NbZnCd2In3 (C2/m)

NbZnCd2In3 was modelled from VZn3Ga3 (R-3m; itself a constructed crystal) by replacing 66.7% of the Zn by Cd in an ordered pattern, then replacing Ga by In, then replacing V by Nb.

Method
Structure relaxed by r2SCAN in a DFT program. Relaxed separately: PBEsol and the machine-learned potential MACE-MPA-0.

Computing times, on virtual CPUs of a shared AMD EPYC server
Method | k-points | One run
r2SCAN | 8×8×8 | 2.5 min on 1 CPU
PBEsol | 8×8×8 | 94 s on 1 CPU
r2SCAN+rVV10 | 8×8×8 | 75 s on 1 CPU
HSE06 | 7×7×7 | 66 s on 8 CPUs
MACE-MPA-0 | n/a | under 1 s on 1 CPU
One run is the wall time to compute the 7-atom cell from scratch, at fixed geometry with those k-points, plus any analysis of its bands, orbitals and charges, which differs between methods.

The density of states is a broadened average over interpolated bands, and can be 20% or more from the value at the Fermi level itself.

Structure
The crystal is monoclinic (C2/m). Its primitive cell in JSON:
{"lattice_angstrom": [[2.9933, 1.7419, 4.99], [-2.9329, 1.6933, 4.9686], [-0.0119, -3.4632, 4.99]], "species": ["Nb", "Cd", "Cd", "Zn", "In", "In", "In"], "fractional": [[0.0, 0.0, 0.0], [0.0, 0.0, 0.5], [0.5, 0.0, 0.0], [0.0, 0.5, 0.0], [0.5, 0.5, 0.0], [0.0, 0.5, 0.5], [0.5, 0.0, 0.5]]}

Stability
At 0 K, PBEsol finds no imaginary vibration at the zone centre.

Properties
Property | r2SCAN | PBEsol | MACE-MPA-0
Formation energy (eV/atom) | −0.021 | 0.010 | 0.041
Volume per atom (Å³) | 21.85 | 21.32 | 22.55
Bulk modulus (GPa) | n/a | n/a | 72
Density of states at E_F (states/eV per atom) | 0.25 | 0.26 | n/a
Highest phonon at Γ (cm⁻¹) | n/a | 214 | 183

It has no band gap in r2SCAN, and the states at the Fermi level are mainly In p and Nb d. It has none in HSE06 either.